Relaxed structures from a DFT study of these cases:
- an O vacancy near the interface of amorphous SiO2 on amorphous InGaZnO4 (model 2)
- an O vacancy with added 2 H near the interface of amorphous SiO2 on amorphous InGaZnO4 (model 2)

They can include metastable forms and reference structures, such as a clean host or a free molecule. Learned potentials proposed many of the starting structures, and made any amorphous part.

A periodic cell (Ga20H2In20O149Si35Zn20, charge +2), relaxed in HSE06:
246
Lattice="11 0 0 0 11 0 0 0 26.7144" pbc="T T T"
In 8.322 5.705 0.006
O 3.539 9.105 0.139
In 10.98 9.083 0.077
Zn 9.011 1.186 0.193
O 6.94 1.439 0.154
O 7.21 3.923 0.535
Zn 10.73 3.545 0.572
O 6.712 6.879 0.732
Zn 5.844 0.092 0.86
O 6.806 9.45 0.911
O 9.73 10.605 1.013
Ga 2.533 10.564 1.101
Zn 2.687 7.61 1.21
O 9.784 7.933 1.384
Zn 2.392 2.577 1.685
O 3.972 6.284 1.702
O 4.222 0.083 1.787
O 9.536 2.442 1.752
O 1.472 9.205 1.821
O 1.044 4.107 1.976
O 9.053 5.377 2.028
O 1.631 0.894 2.181
Zn 10.729 6.574 2.287
In 8.493 9.29 2.273
Zn 10.561 0.783 2.422
In 7.906 3.446 2.556
In 5.741 6.653 2.576
O 3.476 3.336 3.046
O 1.493 6.843 2.959
In 2.853 5.276 3.152
Ga 4.54 10.284 3.436
O 6.633 2.083 3.478
O 7.442 7.658 3.454
O 6.785 5.078 3.65
Ga 1.641 8.612 3.627
O 8.905 10.842 3.595
In 0.139 3.623 3.741
O 3.542 8.766 3.736
Ga 8.507 6.033 3.754
O 6.328 10.213 3.778
Zn 4.795 2.382 4.021
Zn 1.891 0.853 4.279
O 0.121 1.672 4.261
O 9.214 4.069 4.3
O 4.448 6.219 4.417
O 10.059 6.74 4.413
O 3.838 0.615 4.523
Ga 7.347 0.674 4.455
O 0.922 10.017 4.639
O 1.524 4.639 5.141
Zn 6.851 8.692 5.077
Zn 10.114 0.106 5.16
Ga 5.764 5.108 5.305
Ga 3.706 7.66 5.443
O 1.797 7.786 5.537
O 4.604 3.63 5.683
O 8.62 1.299 5.764
In 0.287 6.348 6.043
O 5.042 8.914 5.991
O 8.258 9.489 6.137
O 6.164 0.894 6.21
In 9.091 3.234 6.207
Ga 2.771 3.638 6.208
O 6.63 6.584 6.196
O 2.279 1.851 6.292
O 7.149 4.095 6.412
Ga 1.102 9.466 6.473
In 4.325 10.942 6.475
O 9.587 5.253 7.043
O 3.896 6.613 7.036
O 0.017 10.948 6.963
Zn 6.025 2.667 7.089
Zn 7.841 0.254 7.284
Ga 7.763 5.671 7.344
O 2.701 9.832 7.3
O 10.873 8.267 7.423
Ga 0.881 1.474 7.466
Zn 5.526 7.611 7.481
Ga 9.053 8.7 7.545
O 10.641 2.844 7.572
O 2.737 4.07 7.997
O 1.047 6.073 8.189
Ga 2.957 5.91 8.425
O 8.222 7.265 8.377
O 4.481 0.47 8.528
Zn 10.913 4.521 8.46
O 7.64 1.851 8.556
O 8.415 9.957 8.782
O 5.269 3.14 8.862
Zn 3.419 2.415 8.997
O 1.708 1.523 9.145
O 7.26 5.068 9.116
O 5.427 8.552 9.08
Ga 0.649 7.748 9.219
In 3.618 9.579 9.162
O 2.559 7.683 9.601
In 5.956 1.274 9.827
Ga 8.72 2.573 9.864
Ga 5.636 4.633 9.87
O 4.218 5.779 9.852
Ga 8.734 6.072 9.852
O 0.532 9.516 9.986
Zn 9.854 10.468 9.975
O 9.587 4.285 10.146
O 10.062 1.384 10.163
In 7.119 8.811 10.189
O 10.3 7.026 10.255
Ga 0.719 2.016 10.581
O 4.2 1.912 10.943
H 0.912 3.571 11.044
O 6.255 10.564 10.987
H 3.696 0.448 11.076
O 3.471 10.462 11.12
Ga 3.629 6.982 11.243
O 7.792 6.957 11.191
O 7.565 2.071 11.292
O 8.781 9.572 11.508
In 1.469 10.004 11.74
O 5.745 4.409 11.787
Zn 10.618 4.587 11.924
O 5.216 7.801 12.046
O 1.042 1.048 12.091
Ga 4.476 2.99 12.337
In 9.633 7.825 12.284
O 2.629 8.292 12.288
In 7.59 0.102 12.399
O 2.877 5.732 12.385
Zn 7.291 3.291 12.735
O 10.765 6.217 12.842
In 6.63 6.343 12.812
In 4.248 9.477 13.022
Zn 1.468 6.936 13.187
O 0.253 9.034 13.3
O 3.033 3.232 13.397
O 8.244 4.746 13.48
O 5.772 2.363 13.6
O 10.492 3.45 13.625
O 8.786 0.705 13.846
In 1.161 2.093 13.816
O 8.122 7.532 13.823
O 2.404 10.463 13.835
O 5.665 10.786 13.852
In 3.396 5.074 14.263
O 5.311 6.122 14.441
Si 1.066 9.834 14.486
Si 9.333 4.135 14.581
Si 5.529 1.176 14.718
O 0.094 0.078 14.912
Si 9.456 10.98 15.102
O 2.129 6.464 15.165
Si 8.124 8.097 15.341
O 8.946 9.47 15.28
O 4.073 1.407 15.366
O 8.424 3.062 15.388
O 3.994 8.223 15.419
O 1.673 2.639 15.641
O 9.94 5.087 15.747
Si 5.278 7.226 15.662
O 6.538 8.206 15.709
O 1.393 8.903 15.748
O 6.612 1.284 15.9
Si 2.508 7.779 16.041
Si 3.154 2.464 16.177
O 3.92 3.992 16.16
Si 8.009 1.911 16.442
O 9.139 0.769 16.459
O 8.765 7.213 16.499
O 5.042 6.292 16.947
Si 9.425 5.868 17.087
Si 4.656 4.796 17.432
O 2.671 7.645 17.613
O 3.081 2.017 17.695
O 5.953 3.984 17.831
O 8.318 5.036 17.904
O 7.942 2.436 17.953
O 10.568 6.273 18.142
O 0.707 0.854 18.431
Si 7.417 3.851 18.511
O 3.639 4.877 18.648
Si 1.965 1.835 18.838
Si 2.628 7.995 19.198
O 1.363 3.257 19.286
O 9.835 9.845 19.264
O 3.035 9.526 19.476
Si 10.834 0.102 19.588
Si 10.88 6.636 19.704
O 1.163 7.604 19.716
O 2.855 1.145 20
O 3.672 7.089 20.009
O 7.362 3.863 20.111
Si 3.804 5.498 20.151
O 9.921 1.188 20.386
O 9.72 7.504 20.435
O 0.14 5.243 20.498
Si 2.553 10.655 20.542
Si 9.287 9.052 20.614
O 0.957 10.528 20.613
Si 1.25 4.073 20.679
O 5.268 5.26 20.705
O 2.659 4.799 21.033
O 7.701 9.094 20.98
Si 6.502 4.472 21.349
Si 9.39 0.639 21.825
O 0.965 2.958 21.81
O 9.823 10.032 21.848
O 7.773 0.575 21.94
O 3.182 10.52 21.992
O 7.379 5.508 22.184
Si 7.244 10.046 22.241
O 5.884 3.292 22.255
O 5.653 9.921 22.316
O 10.039 1.571 22.966
Si 4.403 10.649 23.014
Si 0.457 2.326 23.195
O 4.858 1.15 23.368
O 9.622 5.007 23.391
O 8.83 7.418 23.37
Si 8.261 5.897 23.475
Si 5.301 2.669 23.602
O 7.833 9.733 23.729
O 1.385 1.269 24.024
O 3.953 3.412 24.173
O 0.479 3.528 24.26
O 0.925 6.059 24.288
Si 8.868 8.671 24.391
O 3.921 9.957 24.381
Si 10.771 4.941 24.493
O 6.44 2.825 24.757
O 7.51 5.627 24.849
O 3.204 7.4 24.807
O 10.287 9.201 24.87
Si 2.048 6.423 25.39
Si 4.009 8.696 25.366
O 5.583 8.329 25.469
Si 1.203 1.311 25.644
Si 3.453 3.571 25.694
O 8.171 8.145 25.796
O 2.755 5.008 25.904
O 10.207 4.956 26.037
O 10.783 1.863 26.184
O 2.372 2.412 26.25
O 1.527 10.861 26.273
Si 6.329 2.892 26.368
Si 6.749 8.227 26.545
O 1.304 7.186 26.608
O 4.733 3.203 26.667

A periodic cell (Ga20H2In20O149Si35Zn20, charge +2), relaxed in HSE06:
246
Lattice="11 0 0 0 11 0 0 0 26.7144" pbc="T T T"
O 6.897 1.191 0.045
O 1.428 7.061 0.016
Zn 8.949 0.983 0.07
In 0.108 8.899 0.06
O 3.619 9.12 0.145
O 7.217 3.695 0.399
Zn 10.558 3.416 0.676
O 6.723 6.756 0.662
O 9.753 10.388 0.833
Zn 5.817 10.895 0.888
O 6.863 9.294 0.959
Ga 2.586 10.579 1.152
Zn 2.82 7.629 1.299
O 10.054 7.725 1.469
O 9.4 2.169 1.668
Zn 2.152 2.756 1.784
O 4.118 6.334 1.805
O 4.244 0.056 1.901
O 8.969 5.183 1.91
O 1.569 9.229 1.895
Zn 0.052 6.194 2.088
Zn 10.574 0.639 2.201
O 1.546 0.945 2.199
O 0.721 4.14 2.166
In 8.681 9.086 2.176
In 7.886 3.357 2.459
In 5.91 6.721 2.598
O 3.454 3.418 2.969
O 1.672 6.873 2.999
O 6.613 1.96 3.323
In 3.084 5.396 3.385
O 7.709 7.592 3.427
O 9.135 10.792 3.399
Ga 8.648 5.87 3.644
Ga 4.648 10.363 3.604
O 6.833 5.109 3.657
Ga 1.722 8.617 3.698
O 6.459 10.158 3.788
Zn 4.826 2.466 3.912
O 3.594 8.905 3.897
Ga 7.574 0.601 4.096
Zn 1.964 0.806 4.15
In 0.1 3.824 4.216
O 8.998 3.774 4.268
O 10.384 6.034 4.292
O 4.628 6.467 4.516
O 3.91 0.729 4.615
O 0.919 10.062 4.69
O 0.481 1.837 4.786
Zn 7.074 8.666 5.132
O 1.881 4.799 5.213
Zn 9.995 10.789 5.239
Ga 5.917 5.307 5.334
O 4.779 3.789 5.429
O 1.903 7.885 5.595
Ga 3.891 7.918 5.582
O 8.417 1.044 5.691
O 8.844 9.194 5.79
In 0.478 6.424 6.09
O 5.261 9.2 6.072
In 8.697 3.057 6.212
Ga 3.101 3.772 6.177
O 6.799 6.84 6.189
Ga 1.232 9.614 6.52
O 2.623 2.027 6.598
O 10.723 3.528 6.582
O 7.064 4.35 6.615
In 4.3 0.269 6.718
Ga 0.735 1.945 6.755
O 5.964 1.374 7.008
O 0.148 0.185 7.09
O 9.729 5.963 7.21
O 4.145 6.907 7.162
Ga 7.908 5.921 7.348
O 2.86 9.878 7.288
O 0.056 8.48 7.528
Ga 9.187 8.881 7.513
Zn 5.71 3.196 7.612
Zn 5.726 7.987 7.639
Zn 7.664 0.729 7.656
O 3.648 4.156 7.922
O 1.315 6.033 8.136
O 8.514 2.421 8.237
Zn 10.842 4.625 8.262
Ga 3.205 5.999 8.413
O 8.007 7.779 8.444
O 8.708 10.349 8.576
O 1.014 2.54 8.675
Zn 2.949 2.403 8.768
O 3.967 0.753 8.986
O 7.813 5.262 9.131
Zn 10.609 10.998 9.058
Ga 0.817 7.854 9.192
O 5.462 9.035 9.205
In 3.438 9.714 9.348
O 6.104 3.231 9.579
O 2.661 7.697 9.616
Ga 8.041 3.446 9.678
Ga 8.774 6.663 9.794
O 1.049 9.772 9.822
O 4.258 5.818 9.972
O 10.019 4.213 10.068
In 7.266 9.391 10.111
O 10.386 7.371 10.197
Ga 0.245 2.815 10.32
O 10.319 1.222 10.569
Ga 4.999 4.281 10.567
O 6.759 0.365 10.725
O 3.684 2.924 10.742
In 4.895 1.112 10.901
O 7.796 7.222 11.247
Ga 3.477 6.984 11.26
O 3.629 10.435 11.434
O 8.199 2.924 11.493
O 8.793 9.753 11.468
Ga 2.157 3.64 11.64
In 8.553 0.814 11.716
H 0.253 1.067 11.727
In 1.516 9.998 11.845
Zn 9.759 4.623 12.048
O 2.639 5.437 12.167
O 4.945 7.668 12.227
O 5.501 4.686 12.316
O 0.997 0.989 12.397
In 9.478 8.039 12.399
O 2.348 8.068 12.359
O 10.466 6.265 12.768
In 6.604 6.492 12.807
Zn 6.875 3.342 12.886
O 5.71 1.836 13.183
Zn 1.243 6.604 13.178
O 0.035 9.196 13.27
In 4.054 9.251 13.29
O 2.805 3.199 13.366
H 3.297 2.379 13.517
O 8.084 4.9 13.455
O 9.31 0.799 13.716
O 10.236 3.569 13.771
In 3.777 4.973 13.962
O 7.988 7.637 13.959
O 2.286 10.227 14.022
In 0.342 1.863 14.145
O 5.401 10.437 14.18
Si 5.403 0.979 14.556
Si 9.039 4.269 14.635
O 5.394 6.14 14.577
Si 0.912 9.63 14.573
O 2.24 6.164 14.93
O 3.945 1.53 15.092
Si 9.398 10.991 15.119
O 8.001 3.193 15.271
O 8.574 9.665 15.335
O 0.036 10.815 15.296
O 3.842 8.092 15.478
Si 7.938 8.199 15.467
O 1.486 2.523 15.61
O 1.125 8.415 15.595
O 6.449 1.265 15.78
O 9.647 5.138 15.842
Si 5.178 7.181 15.809
Si 2.367 7.443 15.927
O 6.395 8.19 15.972
Si 2.998 2.421 16.058
O 3.757 3.952 16.081
O 9.053 1.01 16.297
Si 7.777 1.987 16.335
O 8.746 7.399 16.599
O 4.869 6.214 17.047
Si 9.197 5.961 17.173
Si 4.48 4.681 17.394
O 2.415 7.314 17.517
O 3.013 1.902 17.564
O 5.789 3.858 17.737
O 7.854 2.503 17.849
O 7.998 5.183 17.92
O 10.381 6.162 18.231
O 0.676 0.728 18.413
Si 7.237 3.861 18.451
O 3.544 4.685 18.677
Si 1.966 1.693 18.77
Si 2.504 7.801 19.068
O 2.902 9.352 19.249
O 1.382 3.096 19.303
O 9.834 9.722 19.305
Si 10.835 10.988 19.6
O 1.093 7.438 19.728
Si 10.801 6.487 19.767
O 2.909 0.95 19.86
O 3.608 6.974 19.882
O 7.208 3.77 20.046
Si 3.747 5.398 20.133
O 9.934 1.082 20.404
Si 2.573 10.464 20.397
O 0.09 5.069 20.507
O 9.701 7.387 20.544
O 0.983 10.423 20.603
Si 1.241 3.932 20.68
O 5.211 5.25 20.73
Si 9.301 8.949 20.673
O 2.613 4.721 21.049
O 7.722 9.012 21.052
Si 6.432 4.399 21.324
O 1.004 2.817 21.823
O 3.292 10.234 21.797
Si 9.418 0.549 21.852
O 9.862 9.945 21.882
O 7.802 0.492 21.991
O 7.43 5.359 22.118
O 5.78 3.24 22.228
Si 7.303 9.961 22.326
O 5.726 9.796 22.449
Si 4.378 10.504 22.939
O 10.065 1.48 22.994
O 4.704 1.057 23.198
Si 0.488 2.224 23.219
O 8.781 7.331 23.339
O 9.679 4.967 23.415
Si 8.273 5.791 23.422
Si 5.2 2.54 23.537
O 7.955 9.682 23.8
O 1.402 1.171 24.07
O 3.885 3.275 24.19
O 0.509 3.441 24.265
O 3.846 9.852 24.314
O 0.989 5.959 24.405
Si 8.943 8.539 24.399
Si 10.811 4.851 24.534
O 6.371 2.602 24.668
O 7.465 5.5 24.76
O 10.412 8.941 24.85
O 3.272 7.309 24.897
O 5.641 8.352 25.448
Si 4.046 8.658 25.368
Si 2.14 6.308 25.481
Si 1.19 1.242 25.686
Si 3.452 3.434 25.732
O 8.239 8.027 25.813
O 2.854 4.909 25.992
O 10.204 4.836 26.061
O 10.745 1.756 26.189
O 2.301 2.372 26.319
Si 6.305 2.653 26.281
O 1.559 10.806 26.335
Si 6.796 8.131 26.523
O 4.736 2.983 26.646
In 8.252 5.508 26.624

A periodic cell (Ga20H2In20O149Si35Zn20, charge +3, net moment 1 μB), relaxed in HSE06:
246
Lattice="11 0 0 0 11 0 0 0 26.7144" pbc="T T T"
Zn 8.936 1.004 0.063
O 6.886 1.198 0.079
O 1.397 6.999 0.072
In 0.093 8.945 0.076
O 3.66 9.14 0.153
O 7.2 3.701 0.452
Zn 10.598 3.389 0.618
O 6.739 6.746 0.678
O 9.74 10.425 0.859
Zn 5.789 10.876 0.862
O 6.85 9.291 0.953
Ga 2.597 10.591 1.142
Zn 2.862 7.641 1.268
O 10.057 7.774 1.509
O 9.421 2.196 1.649
Zn 2.237 2.741 1.76
Zn 0.153 6.212 1.841
O 4.12 6.31 1.788
O 4.242 0.075 1.918
O 9.008 5.198 1.901
O 1.593 9.218 1.853
O 0.802 4.154 2.063
Zn 10.571 0.672 2.213
O 1.553 0.956 2.194
In 8.656 9.142 2.178
In 7.93 3.372 2.502
In 5.91 6.681 2.596
O 1.661 6.857 2.98
O 3.46 3.401 3.059
O 6.634 2.027 3.439
In 3.072 5.394 3.361
O 7.685 7.636 3.413
O 9.134 10.836 3.441
Ga 8.697 6.003 3.562
Ga 1.747 8.605 3.648
Ga 4.657 10.358 3.611
O 6.923 5.118 3.692
O 6.473 10.202 3.818
O 3.635 8.862 3.861
Zn 4.826 2.45 3.997
Zn 1.964 0.804 4.137
In 0.15 3.856 4.069
Ga 7.582 0.643 4.174
O 9.11 3.62 4.271
O 10.379 5.997 4.293
O 4.646 6.395 4.503
O 3.917 0.708 4.648
O 0.956 10.043 4.617
O 0.569 1.94 4.811
Zn 7.036 8.665 5.133
O 1.854 4.797 5.206
Ga 5.964 5.272 5.35
Zn 9.967 10.68 5.252
O 4.799 3.769 5.636
O 1.922 7.871 5.562
Ga 3.906 7.868 5.558
O 8.449 1.036 5.792
O 8.809 9.119 5.793
In 0.487 6.424 6.039
O 5.267 9.137 6.064
In 8.849 3.044 6.228
Ga 3.022 3.789 6.243
O 6.79 6.757 6.222
Ga 1.25 9.56 6.456
O 2.657 2.005 6.649
O 7.186 4.254 6.646
Ga 0.771 1.836 6.743
In 4.294 0.252 6.753
O 0.097 0.069 6.931
O 10.776 3.437 6.91
O 6.024 1.274 7.049
O 4.136 6.852 7.142
O 9.752 5.957 7.153
O 2.85 9.854 7.279
Zn 5.682 3.121 7.442
Ga 7.948 5.875 7.363
O 0.051 8.479 7.524
Ga 9.177 8.798 7.512
Zn 5.712 7.925 7.643
Zn 7.716 0.642 7.688
O 3.316 4.17 8.025
O 1.298 6.161 8.115
Zn 10.865 4.846 8.364
Ga 3.175 6.033 8.442
O 7.99 7.676 8.428
O 8.697 2.373 8.501
O 8.726 10.256 8.597
O 0.895 1.839 8.73
Zn 2.794 2.33 8.822
O 3.947 0.735 8.98
Zn 10.73 10.835 8.992
O 7.998 5.154 9.159
Ga 0.823 7.839 9.186
O 5.445 9.005 9.188
In 3.423 9.698 9.346
O 5.917 3.27 9.439
Ga 10.351 2.428 9.517
O 2.673 7.687 9.635
Ga 7.724 3.403 9.725
Ga 8.751 6.67 9.845
O 1.098 9.723 9.834
O 4.276 5.858 9.971
O 10.495 4.139 10.141
In 7.202 9.381 10.144
O 10.381 7.355 10.19
O 6.728 0.422 10.609
O 10.16 0.976 10.595
Ga 4.879 4.284 10.572
O 3.576 2.908 10.726
In 4.851 1.1 10.9
Ga 3.493 7.021 11.283
O 7.768 7.214 11.257
O 8.147 2.905 11.434
O 3.627 10.449 11.431
H 0.26 1.254 11.575
O 8.582 9.718 11.62
Ga 2.169 3.656 11.738
In 8.44 0.781 11.783
In 1.513 10.135 11.841
Zn 10.178 4.629 11.99
O 1.036 1.242 12.229
O 2.659 5.483 12.202
O 4.962 7.7 12.235
O 5.497 4.671 12.274
O 2.364 8.143 12.373
In 9.444 8.053 12.457
O 10.508 6.324 12.797
In 6.597 6.477 12.82
Zn 6.89 3.375 12.903
O 5.776 1.812 13.157
Zn 1.28 6.702 13.215
O 0.02 9.296 13.219
In 4.04 9.274 13.307
O 2.935 3.233 13.39
O 8.037 4.918 13.463
H 3.375 2.397 13.615
O 9.315 0.844 13.734
O 10.248 3.627 13.719
In 3.768 5.021 14.029
O 7.98 7.617 13.989
O 2.249 10.349 13.965
In 0.315 1.884 14.081
O 5.396 10.45 14.189
Si 0.901 9.697 14.536
Si 5.429 0.995 14.553
Si 9.041 4.316 14.597
O 5.391 6.174 14.59
O 2.235 6.206 14.963
Si 9.393 0.017 15.137
O 3.974 1.569 15.075
O 8.076 3.187 15.258
O 8.576 9.678 15.288
O 0.032 10.858 15.292
O 1.494 2.533 15.526
O 3.842 8.142 15.471
Si 7.939 8.217 15.482
O 1.141 8.467 15.527
O 6.469 1.3 15.77
O 9.65 5.192 15.802
Si 5.173 7.221 15.821
Si 2.367 7.501 15.937
Si 2.987 2.436 16.036
O 6.399 8.213 15.998
O 3.734 3.974 16.095
O 9.041 0.995 16.339
Si 7.797 2.014 16.342
O 8.769 7.445 16.615
O 4.81 6.252 17.043
Si 9.221 5.993 17.157
Si 4.47 4.707 17.399
O 2.972 1.899 17.531
O 2.384 7.401 17.522
O 5.809 3.916 17.69
O 7.858 2.544 17.849
O 8.023 5.218 17.907
O 10.412 6.183 18.209
O 0.656 0.743 18.415
Si 7.243 3.908 18.437
O 3.562 4.678 18.699
Si 1.947 1.708 18.761
Si 2.497 7.833 19.091
O 1.371 3.117 19.286
O 2.9 9.378 19.288
O 9.837 9.731 19.309
Si 10.823 0.006 19.608
O 2.902 0.982 19.85
Si 10.798 6.498 19.759
O 1.095 7.444 19.755
O 3.613 6.984 19.864
O 7.183 3.82 20.029
Si 3.735 5.412 20.149
O 9.909 1.091 20.41
Si 2.566 10.507 20.416
O 0.062 5.073 20.496
O 9.688 7.392 20.529
O 0.975 10.466 20.621
Si 1.22 3.945 20.668
Si 9.296 8.954 20.67
O 5.178 5.261 20.79
O 2.58 4.748 21.048
O 7.718 9.012 21.053
Si 6.428 4.421 21.331
O 0.99 2.825 21.809
O 3.284 10.301 21.82
Si 9.408 0.551 21.86
O 9.853 9.946 21.886
O 7.793 0.49 22.014
O 7.431 5.387 22.113
O 5.826 3.238 22.245
Si 7.297 9.954 22.329
O 5.718 9.785 22.445
Si 4.391 10.518 22.949
O 10.064 1.48 23.001
O 4.755 1.055 23.246
Si 0.488 2.225 23.205
O 9.671 4.946 23.411
Si 8.278 5.795 23.418
O 8.819 7.325 23.356
Si 5.239 2.547 23.553
O 7.942 9.665 23.808
O 1.413 1.172 24.051
O 3.91 3.281 24.189
O 0.521 3.441 24.261
O 3.857 9.846 24.318
O 0.975 5.968 24.414
Si 8.948 8.542 24.408
Si 10.808 4.846 24.521
O 6.389 2.63 24.707
O 7.462 5.506 24.755
O 3.235 7.32 24.95
O 10.409 8.97 24.871
O 5.642 8.31 25.448
Si 4.056 8.656 25.37
Si 2.118 6.289 25.502
Si 1.195 1.229 25.662
Si 3.455 3.426 25.721
O 8.249 8.022 25.825
O 2.841 4.892 25.992
O 10.207 4.836 26.055
O 10.747 1.736 26.163
O 2.311 2.353 26.309
Si 6.298 2.662 26.317
O 1.56 10.798 26.328
Si 6.802 8.116 26.524
In 8.243 5.482 26.613
O 4.723 2.986 26.667

A periodic cell (Ga20In20O150Si35Zn20), relaxed in r2SCAN:
245
Lattice="11 0 0 0 11 0 0 0 26.7144" pbc="T T T"
In 8.27 5.672 0.051
O 1.303 6.942 0.076
O 3.539 9.088 0.142
In 10.986 9.086 0.1
Zn 8.958 1.112 0.239
O 6.955 1.353 0.191
Zn 10.656 3.402 0.602
O 7.213 3.866 0.558
O 6.634 6.856 0.713
O 6.823 9.444 0.895
O 9.732 10.547 1.012
Ga 2.539 10.54 1.131
Zn 5.926 0.119 1.181
Zn 2.756 7.651 1.26
O 9.842 7.821 1.341
Zn 2.3 2.588 1.741
O 3.9 6.253 1.747
Zn 10.987 6.269 1.655
O 9.475 2.358 1.779
O 1.485 9.13 1.811
O 4.2 0.008 1.864
O 0.916 4.129 1.96
O 9.101 5.354 2.047
O 1.58 0.863 2.129
In 8.526 9.21 2.256
Zn 10.497 0.731 2.503
In 5.703 6.661 2.607
In 7.907 3.431 2.658
O 3.407 3.357 3.046
O 1.224 6.733 3.106
In 2.799 5.319 3.297
O 6.551 2.007 3.353
O 7.471 7.673 3.361
O 6.779 5.092 3.612
Ga 1.537 8.505 3.649
Ga 4.507 10.208 3.55
O 8.904 10.805 3.555
Ga 8.531 6.055 3.723
O 3.457 8.698 3.715
O 6.33 10.211 3.711
In 0.133 3.596 3.839
Zn 4.765 2.412 4.026
Zn 1.888 0.757 4.232
O 0.177 1.617 4.264
O 9.221 4.076 4.377
O 4.426 6.265 4.432
O 3.806 0.628 4.491
Ga 7.297 0.691 4.472
O 0.858 9.954 4.604
O 1.564 4.633 5.139
Zn 6.885 8.719 5.08
Zn 10.028 0.055 5.19
O 9.393 6.724 5.215
Ga 5.764 5.186 5.342
Ga 3.712 7.743 5.501
O 8.625 1.367 5.625
O 4.622 3.67 5.629
O 1.762 7.737 5.582
O 4.997 9.08 5.921
O 6.611 6.84 5.981
O 8.276 9.605 6.138
O 6.16 1.01 6.194
Ga 2.813 3.613 6.203
In 0.286 6.299 6.241
O 2.465 1.787 6.376
O 7.18 4.384 6.372
In 4.266 0.142 6.536
In 9.107 3.215 6.463
Ga 1.064 9.452 6.477
Ga 8.18 6.045 6.686
O 10.995 10.959 6.921
O 4.013 6.7 7.048
Zn 6.213 2.809 7.242
Zn 7.828 0.388 7.313
O 9.733 5.168 7.278
O 2.669 9.874 7.257
Ga 0.948 1.423 7.448
O 10.987 2.965 7.395
Zn 5.663 7.729 7.478
O 10.84 8.306 7.458
Ga 9.008 8.797 7.605
O 2.788 4.147 7.946
O 8.024 2.255 8.1
O 8.158 7.219 8.182
O 1.129 6.129 8.26
Ga 3.026 5.99 8.407
O 4.419 0.579 8.598
Zn 0.164 4.426 8.724
O 8.339 10.056 8.806
Zn 3.309 2.507 8.915
O 5.328 3.056 8.929
O 5.459 8.742 9.018
O 1.645 1.421 9.155
In 3.566 9.684 9.164
Ga 0.657 7.835 9.252
O 7.357 4.758 9.425
O 2.591 7.767 9.589
Ga 8.689 6.074 9.714
Ga 8.442 2.96 9.772
O 4.264 5.805 9.81
Ga 5.628 4.548 10.02
O 0.478 9.605 10.027
Zn 9.793 10.629 10.007
O 9.687 4.407 10.147
O 9.809 1.585 10.17
O 10.226 7.153 10.153
In 5.286 1.322 10.399
In 6.975 8.944 10.389
Ga 0.557 2.002 10.516
O 1.091 3.781 10.829
O 3.782 2.688 10.865
O 3.508 10.593 11.048
O 7.276 2.227 11.086
O 7.847 7.084 11.093
Ga 3.719 7.09 11.154
O 6.108 10.652 11.357
O 8.722 9.754 11.523
Ga 2.752 3.891 11.678
In 1.574 10.141 11.714
O 5.729 4.727 11.895
Zn 10.615 4.676 11.905
O 5.328 7.9 11.86
O 0.854 1.104 12.085
O 2.95 5.69 12.209
In 9.65 7.942 12.165
O 2.737 8.284 12.303
In 7.715 0.495 12.361
Zn 6.832 3.391 12.727
In 6.701 6.399 12.742
O 10.79 6.326 12.793
In 4.396 9.676 12.772
Zn 1.465 7.069 13.162
O 0.311 9.068 13.27
O 2.612 3.411 13.447
O 6.217 1.776 13.504
O 8.069 4.721 13.517
O 10.354 3.475 13.597
O 9.02 0.753 13.837
O 8.172 7.573 13.789
O 2.428 10.536 13.777
In 0.953 2.091 13.88
In 3.509 5.094 14.217
O 5.543 10.435 14.271
O 5.298 6.237 14.408
Si 1.139 9.859 14.456
Si 9.171 4.086 14.556
Si 5.615 0.96 14.778
O 0.175 0.062 15.003
O 2.191 6.5 15.049
Si 9.534 10.986 15.126
O 4.172 1.563 15.232
Si 8.182 8.103 15.318
O 8.968 9.499 15.295
O 8.296 3.015 15.412
O 4.041 8.238 15.632
O 1.63 2.461 15.73
O 9.844 4.997 15.744
Si 5.316 7.242 15.71
O 1.454 8.913 15.723
O 6.627 8.139 15.797
Si 2.53 7.758 16.028
O 6.6 1.134 16.073
Si 3.161 2.431 16.119
O 3.864 4.007 16.141
O 9.194 0.777 16.487
Si 7.992 1.849 16.483
O 8.899 7.239 16.468
O 5.107 6.225 16.96
Si 9.393 5.832 17.06
Si 4.652 4.745 17.41
O 2.528 7.482 17.609
O 3.168 1.974 17.661
O 5.917 3.874 17.825
O 8.219 5.086 17.897
O 7.999 2.432 17.991
O 10.548 6.151 18.154
O 0.746 0.781 18.404
Si 7.394 3.832 18.491
O 3.651 4.814 18.654
Si 2.022 1.77 18.77
Si 2.572 7.893 19.17
O 1.392 3.172 19.272
O 9.874 9.766 19.263
O 2.976 9.437 19.416
Si 10.859 0.048 19.561
Si 10.852 6.526 19.706
O 1.135 7.5 19.775
O 2.901 1.067 19.943
O 3.657 7.034 19.992
O 7.334 3.843 20.103
Si 3.794 5.441 20.146
O 9.924 1.122 20.364
O 9.697 7.411 20.44
O 0.107 5.128 20.51
Si 2.567 10.588 20.49
Si 9.306 8.974 20.608
O 0.97 10.505 20.625
Si 1.251 3.983 20.663
O 5.235 5.214 20.772
O 2.639 4.744 21.029
O 7.717 9.023 20.983
Si 6.488 4.412 21.362
Si 9.399 0.57 21.805
O 0.989 2.869 21.812
O 9.838 9.961 21.846
O 7.778 0.505 21.93
O 3.23 10.45 21.927
O 7.379 5.436 22.207
Si 7.264 9.972 22.25
O 5.897 3.216 22.277
O 5.675 9.81 22.348
O 10.036 1.508 22.954
Si 4.408 10.556 22.999
Si 0.461 2.25 23.196
O 4.891 1.046 23.38
O 9.624 4.941 23.431
O 8.826 7.351 23.38
Si 8.257 5.83 23.498
Si 5.326 2.572 23.625
O 7.87 9.684 23.738
O 1.374 1.182 24.032
O 3.962 3.289 24.201
O 0.477 3.451 24.271
O 3.838 9.845 24.326
O 0.926 5.978 24.392
Si 8.882 8.601 24.407
Si 10.763 4.857 24.544
O 6.459 2.74 24.787
O 7.496 5.562 24.87
O 3.167 7.311 24.935
O 10.323 9.098 24.869
O 5.577 8.316 25.439
Si 3.993 8.646 25.378
Si 2.058 6.277 25.507
Si 1.177 1.217 25.656
Si 3.466 3.425 25.73
O 8.158 8.092 25.803
O 2.784 4.868 25.952
O 10.187 4.874 26.09
O 10.745 1.766 26.177
O 2.353 2.298 26.265
O 1.508 10.759 26.274
Si 6.349 2.805 26.408
Si 6.727 8.221 26.545
O 4.743 3.069 26.702
